Relaxed structures from a DFT study of one HCl molecule on free-standing monolayer h-BN with a four-atom hole (one N and its three neighbours) whose 6 rim atoms are replaced by O

They can include metastable forms, forms that only their symmetry keeps from distorting, and reference structures, such as a clean host or a free molecule. Many lattices were held, and may come from another functional. Learned potentials proposed many of the starting structures, and made any amorphous part.

A sheet (33 B, 1 Cl, 1 H, 29 N and 6 O atoms), relaxed in r2SCAN+rVV10:
70
Lattice="14.9898 0 0 -7.4949 12.9816 0 0 0 14" pbc="T T F"
N 5.011 0.007 5.828
N 7.516 0.016 5.835
N 10.02 0.008 5.817
B 3.733 0.685 5.818
B 6.261 0.733 5.83
B 8.771 0.733 5.822
B 11.301 0.684 5.79
N 3.704 2.14 5.823
N 11.326 2.141 5.789
N 6.252 2.175 5.825
N 8.78 2.175 5.812
O -1.18 2.267 5.78
O 1.22 2.264 5.807
B 0.017 2.939 5.805
B 2.459 2.892 5.822
B 4.981 2.877 5.826
B 7.516 2.895 5.817
B 10.052 2.877 5.801
B 12.573 2.892 5.793
N -2.469 4.339 5.809
N 2.511 4.338 5.833
N 5.008 4.329 5.826
N 7.516 4.34 5.811
N 10.024 4.329 5.802
N 0.021 4.371 5.825
B -1.231 5.077 5.824
B 1.272 5.077 5.838
B 3.764 5.058 5.834
B 6.265 5.063 5.817
B 8.768 5.063 5.805
B 11.267 5.058 5.808
N -3.728 6.503 5.814
N -1.229 6.512 5.837
N 1.272 6.512 5.85
N 3.77 6.503 5.839
N 6.272 6.518 5.813
N 8.76 6.518 5.801
B -2.479 7.224 5.829
B 0.021 7.229 5.848
B 2.521 7.225 5.848
B 5.02 7.231 5.825
B 10.013 7.231 5.806
B 7.516 7.268 5.801
N -4.973 8.675 5.803
N -2.471 8.663 5.833
N 5.016 8.675 5.818
N 7.516 8.74 5.788
B -3.715 9.379 5.817
B -1.225 9.387 5.845
B 3.758 9.382 5.834
B 6.242 9.446 5.79
B 8.79 9.444 5.788
O -6.122 10.828 5.773
N -3.7 10.816 5.816
N -1.221 10.829 5.844
N 1.264 10.829 5.848
N 3.745 10.817 5.827
O 6.167 10.828 5.761
B -4.942 11.528 5.797
B -2.463 11.546 5.831
B 2.508 11.547 5.832
B 4.988 11.536 5.786
B 0.022 11.554 5.844
O -4.925 12.907 5.801
O 4.965 12.91 5.761
N 0.021 8.668 5.854
N 2.514 8.663 5.851
B 1.268 9.388 5.853
H 0.627 0.342 7.02
Cl 0.265 0.133 8.239

A sheet (33 B, 1 Cl, 1 H, 29 N and 6 O atoms), relaxed in r2SCAN+rVV10:
70
Lattice="14.9898 0 0 -7.4949 12.9816 0 0 0 14" pbc="T T F"
N 7.495 0.002 5.808
B 3.711 0.671 5.786
B 6.24 0.719 5.801
B 8.75 0.719 5.802
B 11.279 0.671 5.789
N 3.684 2.127 5.784
N 11.306 2.126 5.788
N 6.231 2.161 5.792
N 8.759 2.161 5.794
O -1.2 2.251 5.776
O 1.201 2.251 5.773
B 0.001 2.923 5.788
B 2.437 2.878 5.786
B 4.96 2.863 5.789
B 7.495 2.881 5.791
B 10.031 2.863 5.792
B 12.553 2.877 5.79
N -2.49 4.324 5.802
N 2.49 4.324 5.798
N 4.987 4.315 5.79
N 7.495 4.327 5.788
N 10.003 4.315 5.793
N 0 4.356 5.808
B 3.744 5.043 5.798
B 6.244 5.049 5.789
B 8.747 5.049 5.791
B 11.247 5.043 5.801
B -1.251 5.062 5.812
B 1.251 5.062 5.81
N -1.25 6.498 5.823
N 1.251 6.498 5.822
N 3.75 6.489 5.804
N 6.252 6.504 5.789
N 8.739 6.504 5.79
N 11.241 6.489 5.807
B -2.499 7.211 5.819
B 0 7.215 5.827
B 2.5 7.21 5.816
B 4.999 7.217 5.797
B 9.992 7.217 5.799
B 7.495 7.254 5.787
N -2.492 8.649 5.823
N 2.493 8.649 5.82
N -4.994 8.662 5.798
N 0 8.654 5.833
N 4.995 8.662 5.796
N 7.495 8.727 5.782
B -3.736 9.366 5.811
B -1.246 9.373 5.828
B 1.246 9.373 5.827
B 3.736 9.366 5.808
B 6.221 9.431 5.784
B 8.769 9.431 5.785
O -6.145 10.816 5.771
N -3.721 10.802 5.809
N -1.242 10.815 5.824
N 1.242 10.815 5.822
N 3.722 10.802 5.804
O 6.145 10.816 5.77
B -4.963 11.519 5.786
B -2.485 11.533 5.812
B 0 11.54 5.819
B 2.485 11.533 5.81
B 4.963 11.519 5.784
O -4.944 12.895 5.771
O 4.945 12.894 5.773
N -2.504 12.975 5.8
N 2.505 12.975 5.801
H 7.472 12.95 6.947
Cl -0.001 0.01 8.23

A sheet (33 B, 1 Cl, 1 H, 29 N and 6 O atoms), relaxed in r2SCAN+rVV10:
70
Lattice="14.9898 0 0 -7.4949 12.9816 0 0 0 14" pbc="T T F"
Cl 0.26 0.159 5.757
H 0.587 0.346 6.989
N 0.001 8.655 8.149
B 1.248 9.375 8.147
N 1.244 10.817 8.148
N 7.495 0.003 8.166
B 3.713 0.672 8.202
B 6.241 0.721 8.178
B 8.751 0.721 8.177
B 11.28 0.672 8.208
N 3.684 2.127 8.2
N 11.306 2.128 8.215
N 6.231 2.162 8.188
N 8.759 2.162 8.192
O -1.2 2.255 8.24
O 1.2 2.252 8.221
B -0.003 2.927 8.217
B 2.438 2.88 8.202
B 4.96 2.864 8.193
B 7.496 2.883 8.193
B 10.031 2.864 8.204
B 12.553 2.879 8.219
N -2.49 4.326 8.204
N 2.49 4.325 8.188
N 4.988 4.316 8.192
N 7.495 4.328 8.199
N 10.003 4.316 8.205
N 0.001 4.359 8.194
B 3.744 5.045 8.183
B 11.247 5.045 8.2
B -1.251 5.064 8.189
B 1.252 5.064 8.18
B 6.244 5.051 8.196
B 8.747 5.05 8.203
N -3.748 6.49 8.193
N -1.25 6.499 8.171
N 1.252 6.499 8.161
N 3.75 6.49 8.173
N 6.252 6.505 8.198
N 8.74 6.505 8.207
B -2.499 7.212 8.177
B 0.001 7.217 8.159
B 2.501 7.213 8.16
B 4.999 7.219 8.184
B 9.992 7.218 8.201
B 7.496 7.256 8.208
N -4.993 8.663 8.204
N -2.491 8.65 8.17
N 2.494 8.651 8.151
N 4.995 8.663 8.185
N 7.496 8.727 8.22
B -3.735 9.366 8.188
B -1.245 9.374 8.157
B 3.738 9.369 8.166
B 6.222 9.434 8.213
B 8.77 9.431 8.222
O -6.142 10.815 8.243
N -3.72 10.803 8.192
N -1.241 10.816 8.158
N 3.725 10.805 8.168
O 6.147 10.815 8.236
B -4.962 11.516 8.219
B -2.484 11.534 8.176
B 0.002 11.541 8.155
B 2.488 11.535 8.162
B 4.968 11.523 8.209
O -4.945 12.895 8.224
O 4.945 12.897 8.233
N -2.504 12.976 8.184
N 2.505 12.977 8.178
